Relaxed structures from a DFT study of the Σ25 (430)[001] symmetric tilt grain boundary in CsCl-type RhAl

They can include metastable forms and reference structures, such as a clean host or a free molecule. Learned potentials proposed many of the starting structures, and made any amorphous part.

One form of the boundary (42 Al and 42 Rh atoms), relaxed in r2SCAN:
84
Lattice="2.9785 0 0 0 14.8927 0 0 0 25.7425" pbc="T T T"
Al 0 10.835 0.339
Rh 1.489 12.924 0.578
Al 0 0.114 0.753
Rh 1.489 2.188 0.946
Al 0 4.258 1.222
Rh 1.489 6.328 1.634
Al 0 8.44 1.991
Rh 1.489 10.567 2.397
Al 0 12.624 2.733
Rh 1.489 14.698 2.847
Al 0 1.892 3.047
Rh 1.489 3.984 3.302
Al 0 6.095 3.79
Rh 1.489 8.22 4.017
Al 0 10.281 4.551
Rh 1.489 12.294 4.887
Al 0 14.379 5.021
Rh 1.489 1.56 5.098
Al 0 3.762 5.321
Rh 1.489 5.854 5.831
Al 0 7.98 6.013
Al 0 1.377 7.188
Rh 1.489 3.416 7.222
Al 0 11.838 7.169
Rh 1.489 14.128 7.18
Rh 1.489 9.603 7.692
Al 0 7.566 8.485
Rh 1.489 5.59 8.774
Al 0 3.54 9.159
Rh 1.489 1.412 9.291
Al 0 14.22 9.324
Rh 1.489 12.147 9.467
Al 0 10.062 9.792
Rh 1.489 7.999 10.455
Al 0 5.886 10.754
Rh 1.489 3.772 11.165
Al 0 1.676 11.362
Rh 1.489 14.477 11.509
Al 0 12.406 11.646
Rh 1.489 10.373 11.997
Al 0 8.272 12.47
Rh 1.489 6.146 12.841
Al 0 4.057 13.21
Rh 1.489 1.969 13.449
Al 0 14.779 13.624
Rh 1.489 12.705 13.818
Al 0 10.634 14.093
Rh 1.489 8.564 14.505
Al 0 6.453 14.862
Rh 1.489 4.326 15.269
Al 0 2.269 15.604
Rh 1.489 0.194 15.719
Al 0 13.001 15.919
Rh 1.489 10.909 16.174
Al 0 8.797 16.661
Rh 1.489 6.673 16.888
Al 0 4.612 17.422
Rh 1.489 2.599 17.758
Al 0 0.513 17.892
Rh 1.489 13.332 17.969
Al 0 11.13 18.193
Rh 1.489 9.039 18.702
Al 0 6.913 18.884
Al 0 3.055 20.04
Rh 1.489 0.765 20.051
Rh 1.489 11.477 20.093
Al 0 13.516 20.059
Rh 1.489 5.29 20.564
Al 0 7.327 21.356
Rh 1.489 9.303 21.645
Al 0 11.353 22.03
Al 0 0.672 22.195
Rh 1.489 13.48 22.163
Rh 1.489 2.746 22.339
Al 0 4.831 22.663
Rh 1.489 6.893 23.326
Al 0 9.007 23.625
Rh 1.489 11.121 24.036
Al 0 13.216 24.233
Rh 1.489 0.416 24.38
Al 0 2.486 24.517
Rh 1.489 4.519 24.868
Al 0 6.621 25.341
Rh 1.489 8.747 25.712

One form of the boundary (82 Al and 82 Rh atoms), relaxed in r2SCAN:
164
Lattice="5.9571 0 0 0 14.8927 0 0 0 25.1757" pbc="T T T"
Rh 1.489 1.064 0.393
Rh 4.468 1.06 0.371
Al 0 3.111 0.851
Al 2.978 3.111 0.851
Rh 4.468 5.219 1.044
Rh 1.489 5.207 1.056
Al 0 7.313 1.193
Al 2.978 7.313 1.193
Rh 1.489 9.413 1.313
Rh 4.468 9.431 1.323
Al 0.005 11.539 1.509
Al 2.973 11.539 1.509
Rh 1.489 13.593 1.933
Rh 4.468 13.592 1.911
Al 2.985 0.801 2.535
Al 5.951 0.801 2.535
Rh 4.468 2.911 2.939
Rh 1.489 2.869 2.986
Al 0.003 4.923 3.198
Al 2.976 4.923 3.198
Rh 1.489 7.036 3.274
Rh 4.468 7.031 3.268
Al 2.981 9.157 3.372
Al 5.954 9.157 3.372
Rh 1.489 11.249 3.553
Rh 4.468 11.274 3.556
Al 0 13.388 4.013
Al 2.978 13.388 4.013
Rh 1.489 0.449 4.646
Rh 4.468 0.57 4.562
Al 0 2.487 5.322
Al 2.978 2.487 5.322
Rh 4.468 4.699 5.35
Rh 1.489 4.698 5.352
Al 0 6.82 5.385
Al 2.979 6.82 5.385
Rh 1.489 8.942 5.405
Rh 4.468 8.921 5.401
Al 3.003 11.082 5.517
Al 5.933 11.082 5.517
Rh 4.468 13.117 5.974
Al 1.489 13.434 6.401
Rh 1.489 11.017 7.375
Al 0.002 4.64 7.509
Al 2.977 4.64 7.509
Rh 1.489 6.822 7.487
Rh 4.468 6.819 7.488
Al 0.005 8.935 7.464
Al 2.974 8.935 7.464
Rh 4.468 10.914 7.455
Rh 1.489 2.479 7.601
Rh 4.468 2.495 7.603
Al 3.016 0.393 8.126
Al 5.92 0.393 8.126
Rh 4.468 13.275 8.821
Rh 1.489 13.332 8.851
Al 0.012 11.252 9.339
Al 2.967 11.252 9.339
Rh 1.489 9.096 9.519
Rh 4.468 9.074 9.543
Al 2.98 7.008 9.598
Al 5.956 7.008 9.598
Rh 1.489 4.919 9.683
Rh 4.468 4.919 9.685
Al 0 2.815 9.809
Al 2.978 2.815 9.809
Rh 1.489 0.814 10.325
Rh 4.468 0.812 10.322
Al 2.997 13.608 10.848
Al 5.939 13.608 10.848
Rh 1.489 11.488 11.333
Rh 4.468 11.483 11.337
Al 0 9.399 11.57
Al 2.979 9.399 11.57
Rh 1.489 7.28 11.709
Rh 4.468 7.282 11.713
Al 2.981 5.18 11.803
Al 5.955 5.18 11.803
Rh 1.489 3.126 12.025
Rh 4.468 3.121 12.028
Al 0 1.021 12.427
Al 2.979 1.021 12.427
Rh 1.489 13.832 12.959
Rh 4.468 13.829 12.981
Al 0 11.781 13.438
Al 2.979 11.781 13.438
Rh 1.489 9.673 13.632
Rh 4.468 9.686 13.644
Al 0 7.58 13.78
Al 2.979 7.58 13.78
Rh 1.489 5.462 13.911
Rh 4.468 5.479 13.901
Al 2.984 3.354 14.096
Al 5.952 3.354 14.096
Rh 1.489 1.3 14.499
Rh 4.468 1.299 14.521
Al 0.006 14.091 15.123
Al 2.972 14.091 15.123
Rh 1.489 11.982 15.527
Rh 4.468 12.024 15.573
Al 2.982 9.97 15.786
Al 5.954 9.97 15.786
Rh 1.489 7.861 15.856
Rh 4.468 7.857 15.862
Al 0.003 5.736 15.96
Al 2.976 5.736 15.96
Rh 1.489 3.619 16.143
Rh 4.468 3.643 16.141
Al 0 1.505 16.601
Al 2.979 1.505 16.601
Rh 1.489 14.322 17.15
Rh 4.468 14.444 17.234
Rh 1.489 10.194 17.937
Rh 4.468 10.195 17.939
Al 0 12.405 17.91
Al 2.979 12.405 17.91
Rh 1.489 5.972 17.989
Rh 4.468 5.951 17.993
Al 0 8.072 17.973
Al 2.979 8.072 17.973
Al 0.025 3.811 18.105
Al 2.954 3.811 18.105
Rh 1.489 1.776 18.562
Al 4.468 1.458 18.989
Rh 4.468 3.876 19.963
Rh 1.489 3.979 20.042
Al 2.984 5.958 20.052
Al 5.952 5.958 20.052
Rh 1.489 8.074 20.076
Rh 4.468 8.071 20.075
Al 2.98 10.253 20.097
Al 5.956 10.253 20.097
Rh 1.489 12.398 20.191
Rh 4.468 12.414 20.189
Al 0.037 14.499 20.714
Al 2.941 14.499 20.714
Rh 1.489 1.617 21.409
Rh 4.468 1.561 21.439
Al 2.99 3.641 21.927
Al 5.945 3.641 21.927
Rh 1.489 5.819 22.131
Rh 4.468 5.797 22.107
Al 0.001 7.885 22.185
Al 2.977 7.885 22.185
Rh 1.489 9.974 22.273
Rh 4.468 9.973 22.271
Al 0 12.078 22.397
Al 2.979 12.078 22.397
Rh 1.489 14.081 22.91
Rh 4.468 14.079 22.912
Al 0.018 1.284 23.436
Al 2.96 1.284 23.436
Rh 1.489 3.41 23.925
Rh 4.468 3.405 23.921
Al 0 5.494 24.158
Al 2.978 5.494 24.158
Rh 1.489 7.611 24.3
Rh 4.468 7.613 24.297
Al 0.002 9.713 24.391
Al 2.976 9.713 24.391
Rh 1.489 11.772 24.615
Rh 4.468 11.767 24.612
Al 0 13.872 25.014
Al 2.978 13.872 25.014

One form of the boundary (44 Al and 44 Rh atoms), relaxed in r2SCAN:
88
Lattice="2.9785 0 0 0 14.8927 0 0 0 26.993" pbc="T T T"
Al 1.489 8.791 0.288
Rh 0 10.925 0.533
Al 1.489 13.011 0.757
Rh 0 0.154 1.021
Al 1.489 2.199 1.297
Rh 0 4.282 1.618
Al 1.489 6.4 1.963
Rh 0 8.502 2.315
Al 1.489 10.614 2.577
Rh 0 12.718 2.872
Al 1.489 14.761 3.211
Rh 0 1.911 3.4
Al 1.489 3.996 3.699
Rh 0 6.118 3.987
Al 1.489 8.255 4.474
Rh 0 10.382 4.616
Al 1.489 12.446 4.99
Rh 0 14.419 5.385
Al 1.489 1.58 5.59
Rh 0 3.645 5.71
Al 1.489 5.933 5.996
Rh 0 8.054 6.531
Al 1.489 10.25 6.63
Al 1.489 13.862 7.736
Rh 0 1.258 7.766
Al 1.489 3.406 7.792
Rh 0 5.457 7.847
Rh 0 11.679 8.404
Al 1.489 9.573 9.047
Rh 0 7.615 9.415
Al 1.489 5.565 9.776
Al 1.489 1.338 9.923
Rh 0 3.427 9.894
Rh 0 14.18 10.125
Al 1.489 12.1 10.474
Rh 0 10.039 11.052
Al 1.489 7.926 11.367
Rh 0 5.791 11.772
Al 1.489 3.684 11.95
Rh 0 1.601 12.135
Al 1.489 14.441 12.313
Rh 0 12.415 12.668
Al 1.489 10.325 13.066
Rh 0 8.206 13.427
Al 1.489 6.102 13.785
Rh 0 3.968 14.03
Al 1.489 1.881 14.253
Rh 0 14.739 14.518
Al 1.489 12.694 14.794
Rh 0 10.61 15.115
Al 1.489 8.493 15.459
Rh 0 6.391 15.811
Al 1.489 4.279 16.074
Rh 0 2.175 16.368
Al 1.489 0.132 16.707
Rh 0 12.982 16.897
Al 1.489 10.897 17.196
Rh 0 8.775 17.483
Al 1.489 6.637 17.971
Rh 0 4.511 18.112
Al 1.489 2.447 18.486
Rh 0 0.473 18.882
Al 1.489 13.313 19.087
Rh 0 11.247 19.207
Al 1.489 8.96 19.493
Rh 0 6.838 20.028
Al 1.489 4.643 20.126
Al 1.489 1.031 21.232
Rh 0 9.436 21.343
Al 1.489 11.487 21.288
Rh 0 13.635 21.263
Rh 0 3.214 21.9
Al 1.489 5.32 22.544
Rh 0 7.278 22.911
Al 1.489 9.328 23.272
Rh 0 11.466 23.39
Al 1.489 13.555 23.42
Rh 0 0.713 23.622
Al 1.489 2.793 23.971
Rh 0 4.853 24.548
Al 1.489 6.967 24.864
Rh 0 9.102 25.269
Al 1.489 11.208 25.446
Rh 0 13.292 25.631
Al 1.489 0.452 25.81
Rh 0 2.477 26.164
Al 1.489 4.567 26.563
Rh 0 6.687 26.924

One form of the boundary (46 Al and 46 Rh atoms), relaxed in r2SCAN:
92
Lattice="2.9785 0 0 0 14.8927 0 0 0 28.2401" pbc="T T T"
Al 0 14.077 0.206
Rh 1.489 1.337 0.459
Al 0 3.464 0.647
Rh 1.489 5.487 0.975
Al 0 7.549 1.294
Rh 1.489 9.622 1.693
Al 0 11.685 1.94
Rh 1.489 13.79 2.237
Al 0 1.03 2.474
Rh 1.489 3.138 2.757
Al 0 5.231 3.062
Rh 1.489 7.283 3.462
Al 0 9.322 3.817
Rh 1.489 11.391 4.047
Al 0 13.484 4.273
Rh 1.489 0.72 4.493
Al 0 2.862 4.791
Rh 1.489 4.944 5.177
Al 0 7.003 5.641
Rh 1.489 9.059 5.961
Al 0 11.097 6.185
Rh 1.489 13.19 6.315
Al 0 0.444 6.492
Rh 1.489 2.535 6.786
Al 0 4.658 7.279
Rh 1.489 6.733 7.777
Al 0 8.738 8.286
Rh 1.489 10.868 8.338
Al 0 12.972 8.398
Rh 1.489 0.203 8.484
Al 0 2.292 8.82
Rh 1.489 4.206 9.215
Al 0 6.35 10.132
Al 0 0.129 10.438
Rh 1.489 8.576 10.545
Al 0 10.74 10.514
Rh 1.489 12.948 10.477
Rh 1.489 4.834 11.737
Al 0 2.785 11.784
Rh 1.489 0.549 12.323
Al 0 13.237 12.54
Rh 1.489 11.104 12.672
Al 0 8.977 12.769
Rh 1.489 7.072 13.399
Al 0 5.011 13.706
Rh 1.489 2.894 14.005
Al 0 0.815 14.326
Rh 1.489 13.555 14.579
Al 0 11.428 14.767
Rh 1.489 9.406 15.095
Al 0 7.344 15.414
Rh 1.489 5.271 15.813
Al 0 3.208 16.06
Rh 1.489 1.103 16.357
Al 0 13.863 16.594
Rh 1.489 11.755 16.877
Al 0 9.661 17.182
Rh 1.489 7.609 17.582
Al 0 5.571 17.937
Rh 1.489 3.502 18.167
Al 0 1.409 18.393
Rh 1.489 14.172 18.614
Al 0 12.03 18.911
Rh 1.489 9.949 19.297
Al 0 7.89 19.761
Rh 1.489 5.834 20.081
Al 0 3.795 20.305
Rh 1.489 1.702 20.435
Al 0 14.449 20.612
Rh 1.489 12.358 20.906
Al 0 10.234 21.399
Rh 1.489 8.16 21.897
Al 0 6.154 22.406
Al 0 1.921 22.518
Rh 1.489 4.025 22.458
Rh 1.489 14.69 22.604
Al 0 12.601 22.941
Rh 1.489 10.686 23.336
Al 0 8.543 24.252
Rh 1.489 1.945 24.597
Al 0 4.153 24.634
Al 0 14.764 24.558
Rh 1.489 6.317 24.665
Rh 1.489 10.058 25.857
Al 0 12.108 25.904
Rh 1.489 14.343 26.444
Al 0 1.656 26.66
Rh 1.489 3.789 26.792
Al 0 5.915 26.889
Rh 1.489 7.821 27.519
Al 0 9.882 27.827
Rh 1.489 11.999 28.125

The cleaved cell (42 Al and 42 Rh atoms), relaxed in r2SCAN:
84
Lattice="2.9785 0 0 0 14.8927 0 0 0 38.7425" pbc="T T F"
Rh 1.491 3.012 6.919
Al 0.002 1.033 7.069
Rh 1.491 13.894 7.47
Al 0.002 11.794 7.562
Rh 1.491 9.748 8.031
Al 0.002 7.651 8.131
Rh 1.491 5.616 8.572
Al 0.002 3.533 8.802
Rh 1.491 1.399 9.229
Al 0.002 14.202 9.437
Rh 1.491 12.119 9.776
Al 0.002 10.015 9.989
Rh 1.491 7.93 10.358
Al 0.002 5.842 10.558
Rh 1.491 3.756 10.974
Al 0.002 1.695 11.258
Rh 1.491 14.504 11.551
Al 0.002 12.404 11.796
Rh 1.491 10.306 12.099
Al 0.002 8.212 12.395
Rh 1.491 6.118 12.712
Al 0.002 4.043 13.034
Rh 1.491 1.978 13.373
Al 0.002 14.794 13.624
Rh 1.491 12.696 13.874
Al 0.002 10.588 14.147
Rh 1.491 8.511 14.484
Al 0.002 6.421 14.767
Rh 1.491 4.32 15.138
Al 0.002 2.268 15.52
Rh 1.491 0.202 15.698
Al 0.002 12.996 15.944
Rh 1.491 10.877 16.196
Al 0.002 8.76 16.655
Rh 1.491 6.65 16.829
Al 0.002 4.592 17.266
Rh 1.491 2.606 17.672
Al 0.002 0.531 17.864
Rh 1.491 13.34 17.962
Al 0.002 11.086 18.208
Rh 1.491 8.982 18.72
Al 0.002 6.815 18.852
Rh 1.491 0.824 20.017
Al 0.002 3.13 19.989
Al 0.002 13.56 20.041
Rh 1.491 11.506 20.083
Rh 1.491 5.325 20.616
Al 0.002 7.393 21.307
Rh 1.491 9.351 21.649
Al 0.002 11.399 22.018
Rh 1.491 13.534 22.134
Al 0.002 0.736 22.166
Rh 1.491 2.802 22.338
Al 0.002 4.885 22.694
Rh 1.491 6.943 23.306
Al 0.002 9.047 23.626
Rh 1.491 11.164 24.015
Al 0.002 13.273 24.199
Rh 1.491 0.477 24.348
Al 0.002 2.545 24.523
Rh 1.491 4.582 24.89
Al 0.002 6.67 25.335
Rh 1.491 8.769 25.702
Al 0.002 10.864 26.051
Rh 1.491 12.976 26.265
Al 0.002 0.184 26.466
Rh 1.491 2.252 26.686
Al 0.002 4.306 27.013
Rh 1.491 6.406 27.399
Al 0.002 8.498 27.796
Rh 1.491 10.573 28.073
Al 0.002 12.699 28.37
Rh 1.491 14.79 28.514
Al 0.002 1.953 28.823
Rh 1.491 4.024 29.07
Al 0.002 6.085 29.467
Rh 1.491 8.289 29.905
Al 0.002 10.409 30.264
Rh 1.491 12.458 30.335
Rh 1.491 1.653 30.809
Al 0.002 14.485 30.766
Al 0.002 3.624 31.315
Rh 1.491 5.683 31.434
Al 0.002 7.575 31.824

The cleaved cell (42 Al and 42 Rh atoms), relaxed in r2SCAN:
84
Lattice="2.9785 0 0 0 14.8927 0 0 0 38.7425" pbc="T T F"
Al 0.002 9.061 6.946
Rh 1.491 7.162 7.307
Al 0.002 5.086 7.389
Rh 1.491 3.098 7.907
Al 0.002 1.031 7.986
Al 0.002 11.868 8.54
Rh 1.491 13.906 8.46
Rh 1.491 9.755 8.883
Al 0.002 7.558 9.278
Rh 1.491 5.486 9.635
Al 0.002 3.398 9.873
Rh 1.491 1.341 10.24
Al 0.002 14.148 10.43
Rh 1.491 12.037 10.748
Al 0.002 9.974 10.989
Rh 1.491 7.888 11.352
Al 0.002 5.78 11.657
Rh 1.491 3.706 11.998
Al 0.002 1.621 12.275
Rh 1.491 14.423 12.551
Al 0.002 12.338 12.795
Rh 1.491 10.244 13.105
Al 0.002 8.165 13.436
Rh 1.491 6.073 13.753
Al 0.002 3.981 14.073
Rh 1.491 1.916 14.378
Al 0.002 14.728 14.632
Rh 1.491 12.63 14.881
Al 0.002 10.532 15.167
Rh 1.491 8.458 15.509
Al 0.002 6.367 15.815
Rh 1.491 4.263 16.163
Al 0.002 2.208 16.54
Rh 1.491 0.141 16.703
Al 0.002 12.937 16.957
Rh 1.491 10.82 17.215
Al 0.002 8.704 17.686
Rh 1.491 6.592 17.864
Al 0.002 4.533 18.296
Rh 1.491 2.548 18.688
Al 0.002 0.474 18.877
Rh 1.491 13.286 18.974
Al 0.002 11.033 19.227
Rh 1.491 8.929 19.746
Al 0.002 6.754 19.89
Rh 1.491 0.774 21.031
Al 0.002 3.08 21.018
Rh 1.491 11.453 21.099
Al 0.002 13.509 21.054
Rh 1.491 5.274 21.658
Al 0.002 7.335 22.344
Rh 1.491 9.298 22.67
Al 0.002 11.349 23.033
Rh 1.491 13.484 23.142
Al 0.002 0.691 23.18
Rh 1.491 2.754 23.365
Al 0.002 4.832 23.748
Rh 1.491 6.891 24.336
Al 0.002 8.996 24.651
Rh 1.491 11.121 25.025
Al 0.002 13.229 25.208
Rh 1.491 0.429 25.349
Al 0.002 2.496 25.558
Rh 1.491 4.521 25.928
Al 0.002 6.608 26.377
Rh 1.491 8.722 26.715
Al 0.002 10.82 27.056
Rh 1.491 12.949 27.267
Al 0.002 0.151 27.479
Rh 1.491 2.195 27.698
Al 0.002 4.255 28.105
Rh 1.491 6.334 28.392
Al 0.002 8.421 28.804
Rh 1.491 10.542 29.054
Al 0.002 12.643 29.367
Rh 1.491 14.743 29.521
Al 0.002 1.968 29.883
Rh 1.491 4.028 30.118
Al 0.002 6.052 30.607
Rh 1.491 8.155 30.759
Al 0.002 10.219 31.245
Rh 1.491 12.345 31.328
Al 0.002 14.4 31.678
Rh 1.491 1.493 31.797
